Relaxed structures: P21/c ZrO2(11-1) on Fm-3m CdO(100)

1 cell of ZrO2(11-1) on 4 of CdO(100), with [101] along [011]; the film is strained by +1.7% and −2.1% in the plane and +0.5% along its normal. The learned potential PET-MAD placed the film on the substrate, for up to three pairs of terminations. DFT then relaxed up to 6 Å on each side of the interface, with the rest of the substrate held and the rest of the film rigid, and the same atoms of each slab alone.

The interface (40 Cd, 88 O and 24 Zr atoms), relaxed in r2SCAN+rVV10:
152
Lattice="-6.6548 0 0 -3.3274 -6.6548 0 0 0 56" pbc="T T F"
Cd -8.318 -4.993 7.412
Cd -4.99 -4.993 7.412
O -6.655 -3.329 7.404
O -3.328 -3.329 7.404
Cd -4.99 -1.665 7.412
Cd -1.663 -1.665 7.412
O -3.328 -0.001 7.404
O 0 -0.001 7.404
O -8.322 -4.993 9.748
O -4.995 -4.993 9.748
Cd -6.657 -3.33 9.736
Cd -3.33 -3.33 9.736
O -4.995 -1.666 9.748
O -1.668 -1.666 9.748
Cd -3.33 -0.002 9.736
Cd -0.003 -0.002 9.736
Cd -8.319 -4.991 12.076
Cd -4.991 -4.991 12.076
O -6.655 -3.327 12.076
O -3.327 -3.327 12.076
Cd -4.991 -1.664 12.076
Cd -1.664 -1.664 12.076
O -3.327 0 12.076
O 0 0 12.076
O -8.319 -4.991 14.429
O -4.991 -4.991 14.429
Cd -6.655 -3.327 14.429
Cd -3.327 -3.327 14.429
O -4.991 -1.664 14.429
O -1.664 -1.664 14.429
Cd -3.327 0 14.429
Cd 0 0 14.429
Cd -8.319 -4.991 16.782
Cd -4.991 -4.991 16.782
O -6.655 -3.327 16.782
O -3.327 -3.327 16.782
Cd -4.991 -1.664 16.782
Cd -1.664 -1.664 16.782
O -3.327 0 16.782
O 0 0 16.782
O -8.319 -4.991 19.134
O -4.991 -4.991 19.134
Cd -6.655 -3.327 19.134
Cd -3.327 -3.327 19.134
O -4.991 -1.664 19.134
O -1.664 -1.664 19.134
Cd -3.327 0 19.134
Cd 0 0 19.134
Cd -8.319 -4.991 21.487
Cd -4.991 -4.991 21.487
O -6.655 -3.327 21.487
O -3.327 -3.327 21.487
Cd -4.991 -1.664 21.487
Cd -1.664 -1.664 21.487
O -3.327 0 21.487
O 0 0 21.487
O -8.319 -4.991 23.84
O -4.991 -4.991 23.84
Cd -6.655 -3.327 23.84
Cd -3.327 -3.327 23.84
O -4.991 -1.664 23.84
O -1.664 -1.664 23.84
Cd -3.327 0 23.84
Cd 0 0 23.84
Cd -4.991 -1.649 26.036
Cd -5.008 -4.972 26.148
O -6.582 -6.629 26.199
O -3.409 -6.578 26.192
O -6.699 -3.376 26.152
O -3.317 -3.382 26.239
Cd -8.304 -5.015 26.256
Cd -1.675 -1.662 26.258
O -5.194 -1.67 28.121
Cd -6.715 -3.197 28.533
Cd -3.478 -3.364 28.587
Cd -3.306 -0.069 28.639
Cd -6.435 -0.011 28.572
O -7.973 -5.006 28.653
O -1.888 -1.727 28.754
O -4.423 -5.191 29.33
O -4.253 -2.152 30.355
O -7.133 -2.934 30.746
O -6.065 -6.429 30.909
O -8.88 -6.534 31.197
Zr -2.407 -1.942 31.162
O -2.706 -4.022 31.333
Zr -7.487 -4.93 31.415
Zr -4.127 -5.571 31.458
Zr -5.601 -1.925 31.828
O -5.47 -4.173 32.19
O -0.896 -0.929 32.348
O -3.7 -1.734 32.772
O -7.649 -4.695 33.399
O -3.761 -5.369 33.773
O -5.886 -2.203 33.989
Zr -5.682 -4.46 34.31
O -5.938 -6.509 34.508
Zr -0.7 -0.752 34.567
O -1.982 -2.381 34.843
Zr -3.916 -1.453 34.771
Zr -2.273 -4.433 35.021
O -5.392 -0.009 35.332
O -4.189 -3.493 35.534
O -6.985 -4.338 35.91
O -0.9 -0.354 36.593
O -3.69 -1.196 36.978
O -2.494 -4.667 37.172
Zr -5.615 -0.255 37.487
O -5.874 -2.321 37.627
Zr -3.955 -3.219 37.766
Zr -7.174 -3.92 37.918
O -5.255 -4.818 38.059
Zr -2.186 -0.227 38.196
O -1.98 -2.472 38.508
O -7.439 -5.941 38.706
O -0.245 -0.132 39.092
O -4.142 -2.804 39.775
O -6.933 -3.645 40.16
O -2.409 -0.462 40.353
Zr -2.203 -2.704 40.669
O -2.462 -4.77 40.808
Zr -7.198 -5.668 40.947
Zr -3.762 -6.369 41.099
O -5.17 -0.613 41.241
Zr -5.428 -2.677 41.378
O -5.223 -4.921 41.689
O -7.355 -1.736 41.888
O -3.488 -2.581 42.273
O -7.385 -5.253 42.957
O -3.52 -6.094 43.341
O -5.655 -2.93 43.53
Zr -5.447 -5.161 43.835
O -2.398 -0.558 43.947
Zr -7.124 -1.484 44.12
Zr -3.697 -2.132 44.301
O -1.768 -3.074 44.426
Zr -8.672 -5.159 44.551
O -5.177 -0.732 44.872
O -3.952 -4.208 45.08
O -6.713 -4.986 45.478
O -0.72 -1.02 46.11
O -3.482 -1.931 46.471
O -8.918 -5.43 46.66
Zr -3.678 -3.939 47.167
Zr -5.413 -0.952 47.162
O -5.607 -3.042 47.395
Zr -6.967 -4.665 47.451
O -4.979 -5.442 47.74
Zr -1.874 -0.949 47.737
O -1.893 -3.269 48.078
O -7.142 -6.642 48.172
O -6.779 -0.889 48.62

The strained slab of P21/c ZrO2(11-1) alone (48 O and 24 Zr atoms), relaxed in r2SCAN+rVV10:
72
Lattice="-6.6548 0 0 -3.3274 -6.6548 0 0 0 32" pbc="T T F"
O -4.282 -2.026 6.822
O -7.237 -2.93 7.264
O -5.829 -6.327 7.37
O -2.745 -4.136 7.694
Zr -2.518 -1.966 7.703
O -8.776 -6.535 8.049
Zr -7.421 -4.912 7.981
Zr -4.045 -5.639 8.263
Zr -5.632 -1.977 8.274
O -5.472 -4.157 8.771
O -0.913 -0.998 8.969
O -3.68 -1.914 9.328
O -7.679 -4.585 9.955
O -3.783 -5.369 10.35
O -5.878 -2.203 10.577
Zr -5.714 -4.418 10.886
O -5.972 -6.507 10.998
Zr -0.711 -0.797 11.133
Zr -3.934 -1.441 11.317
O -2.003 -2.366 11.488
Zr -2.286 -4.422 11.599
O -8.734 -6.649 11.894
O -4.203 -3.499 12.102
O -7.005 -4.328 12.476
O -0.921 -0.345 13.16
O -3.711 -1.186 13.544
O -2.515 -4.658 13.738
Zr -5.636 -0.245 14.054
O -5.895 -2.311 14.193
Zr -3.976 -3.209 14.332
Zr -7.195 -3.91 14.484
O -5.276 -4.809 14.626
Zr -2.206 -0.218 14.763
O -2.001 -2.463 15.074
O -7.46 -5.932 15.273
O -0.266 -0.122 15.658
O -4.163 -2.794 16.342
O -6.954 -3.635 16.726
O -2.43 -0.452 16.92
Zr -2.224 -2.695 17.235
O -2.482 -4.76 17.375
Zr -7.219 -5.658 17.514
Zr -3.782 -6.359 17.666
O -5.191 -0.603 17.808
Zr -5.449 -2.667 17.945
O -5.244 -4.912 18.256
O -7.376 -1.726 18.455
O -3.508 -2.572 18.84
O -7.406 -5.243 19.523
O -3.541 -6.085 19.908
O -5.676 -2.92 20.096
Zr -5.468 -5.152 20.401
O -2.419 -0.548 20.513
Zr -7.145 -1.474 20.686
Zr -3.718 -2.123 20.868
O -1.788 -3.064 20.992
Zr -8.693 -5.149 21.118
O -5.198 -0.723 21.438
O -3.973 -4.198 21.647
O -6.734 -4.977 22.044
O -0.741 -1.01 22.677
O -3.503 -1.921 23.038
O -8.938 -5.42 23.227
Zr -3.698 -3.93 23.734
Zr -5.434 -0.942 23.729
Zr -6.987 -4.656 24.017
O -5.628 -3.033 23.962
O -5 -5.432 24.307
Zr -1.895 -0.939 24.303
O -1.914 -3.259 24.644
O -7.163 -6.633 24.738
O -6.8 -0.88 25.186
